Relaxed structures: Fm-3m ThN(100) on P-43n Ag3PO4(100)

5 cells of ThN(100) on 2 of Ag3PO4(100), with [031] along [011]; the film is strained by +3.7% and +3.7% in the plane and −2.2% along its normal. The learned potential PET-MAD placed the film on the substrate, for up to three pairs of terminations. DFT then relaxed up to 6 Å on each side of the interface, with the rest of the substrate held and the rest of the film rigid, and the same atoms of each slab alone.

The slab of P-43n Ag3PO4(100) alone (48 Ag, 64 O and 16 P atoms), relaxed in r2SCAN+rVV10:
128
Lattice="5.9819 5.9819 0 -5.9819 5.9819 0 0 0 38.4" pbc="T T F"
Ag 2.973 5.968 7.637
O 2.196 4.005 7.736
O 3.768 7.925 7.736
O -1.957 8.131 7.789
O 1.956 9.794 7.805
P 2.922 8.937 8.603
P -2.924 8.977 8.594
Ag -0.109 1.555 8.688
Ag 0.108 4.348 8.689
Ag 0.008 7.542 8.722
Ag -0.008 10.333 8.727
O 2.02 2.115 9.372
O -2.009 3.834 9.37
O 2.102 8.078 9.639
O -2.098 9.849 9.619
Ag -2.992 5.967 10.076
Ag 2.988 5.973 10.456
O -5.035 5.12 10.841
O 0.894 5.075 10.836
O -0.945 6.817 10.831
O 5.089 6.862 10.829
Ag -1.587 3.006 11.62
Ag 1.495 2.955 11.62
P -0.037 5.946 11.726
P -5.951 5.995 11.727
Ag -1.566 8.964 11.71
Ag 1.465 8.961 11.724
O 0.899 0.947 12.611
O -0.907 5.017 12.611
O 0.841 6.855 12.624
O -0.846 11.071 12.626
Ag -2.991 5.982 13.224
Ag 2.991 5.982 13.224
O -2.097 2.097 13.826
O -3.885 3.885 13.826
O 2.097 3.885 13.826
O -2.097 8.079 13.826
Ag 0 1.496 14.719
P -2.991 2.991 14.719
P 2.991 2.991 14.719
Ag 0 4.486 14.719
Ag 0 7.477 14.719
Ag 0 10.468 14.719
O 2.097 2.097 15.613
O -2.097 3.885 15.613
O 3.885 3.885 15.613
O 2.097 8.079 15.613
Ag -2.991 5.982 16.215
Ag 2.991 5.982 16.215
O -0.893 0.893 16.817
O -5.088 5.088 16.817
O 0.894 5.088 16.817
O -0.894 6.875 16.817
P 0 0 17.71
Ag -1.496 2.991 17.71
Ag 1.496 2.991 17.71
P 0 5.982 17.71
Ag -1.496 8.973 17.71
Ag 1.496 8.973 17.71
O 0.893 0.893 18.604
O -0.894 5.088 18.604
O 5.088 5.088 18.604
O 0.894 6.875 18.604
Ag -2.991 5.982 19.206
Ag 2.991 5.982 19.206
O -2.097 2.097 19.808
O -3.885 3.885 19.808
O 2.097 3.885 19.808
O -2.097 8.079 19.808
Ag 0 1.496 20.701
P -2.991 2.991 20.701
P 2.991 2.991 20.701
Ag 0 4.486 20.701
Ag 0 7.477 20.701
Ag 0 10.468 20.701
O 2.097 2.097 21.595
O -2.097 3.885 21.595
O 3.885 3.885 21.595
O 2.097 8.079 21.595
Ag -2.991 5.982 22.197
Ag 2.991 5.982 22.197
O -0.893 0.893 22.799
O -5.088 5.088 22.799
O 0.894 5.088 22.799
O -0.894 6.875 22.799
P 0 0 23.692
Ag -1.496 2.991 23.692
Ag 1.496 2.991 23.692
P 0 5.982 23.692
Ag -1.496 8.973 23.692
Ag 1.496 8.973 23.692
O 0.893 0.893 24.586
O -0.894 5.088 24.586
O 5.088 5.088 24.586
O 0.894 6.875 24.586
Ag -2.991 5.982 25.188
Ag 2.991 5.982 25.188
O -2.056 2.112 25.824
O 2.014 3.906 25.784
O -2.11 8.155 25.811
O 2.09 9.85 25.774
P 2.926 3.046 26.685
Ag -0.043 4.882 26.741
Ag -0.041 7.856 26.67
P 2.965 8.964 26.686
Ag -0.064 10.863 26.698
Ag -0.048 1.835 26.761
O 2.045 2.078 27.534
O 2.057 8.021 27.518
O -2.176 3.867 27.64
O 3.759 3.942 27.623
Ag -2.935 6.009 27.957
Ag 3.031 6.038 28.271
O -5.118 5.156 28.712
O -0.923 6.973 28.837
O 0.791 5.064 28.882
O -0.882 1.025 29.091
Ag 1.444 2.962 29.658
Ag 1.492 9.035 29.655
Ag -1.295 9.054 29.683
Ag -1.342 3.147 29.754
P -5.929 5.973 29.797
P 0.004 6.103 29.764
O 0.956 7.007 30.522
O -4.876 6.813 30.606
O -0.725 10.963 30.646
O -0.945 5.237 30.677
Ag -2.942 5.961 30.763

The strained slab of Fm-3m ThN(100) alone (25 N and 25 Th atoms), relaxed in r2SCAN+rVV10:
50
Lattice="5.9819 5.9819 0 -5.9819 5.9819 0 0 0 23.04" pbc="T T F"
Th -1.756 3.506 6.518
N 0.51 4.494 6.477
Th -0.594 7.118 6.534
N -1.707 9.528 6.475
Th 0.557 10.64 6.524
N -0.416 1.119 6.587
Th 1.722 2.314 6.567
N -2.958 5.639 6.612
Th 2.959 5.686 6.583
N 1.476 8.358 6.603
N -1.824 3.46 8.847
N 1.754 2.212 8.931
N -0.614 7.048 8.884
N 0.597 10.653 8.867
Th -0.641 1.057 9.044
Th 0.604 4.662 9.044
Th -2.994 5.868 9.046
N 2.972 5.878 8.952
Th 1.786 8.216 9.035
Th -1.849 9.438 9.045
N -0.618 1.063 11.522
Th 1.775 2.26 11.522
Th -1.815 3.456 11.522
N 0.578 4.652 11.522
N -3.011 5.849 11.522
Th 2.971 5.849 11.522
Th -0.618 7.045 11.522
N 1.774 8.242 11.522
N -1.815 9.438 11.522
Th 0.578 10.634 11.522
Th -0.615 1.064 13.973
Th 0.582 4.653 13.973
Th -3.007 5.849 13.973
Th 1.778 8.242 13.973
Th -1.811 9.438 13.973
N 1.775 2.259 14.118
N -1.814 3.455 14.118
N 2.972 5.848 14.118
N -0.617 7.045 14.118
N 0.579 10.634 14.118
N -0.612 1.062 16.368
Th 1.777 2.259 16.429
Th -1.812 3.455 16.429
N 0.585 4.652 16.368
N -3.005 5.848 16.368
Th 2.973 5.848 16.429
Th -0.616 7.045 16.429
N 1.781 8.241 16.368
N -1.808 9.437 16.368
Th 0.581 10.634 16.429
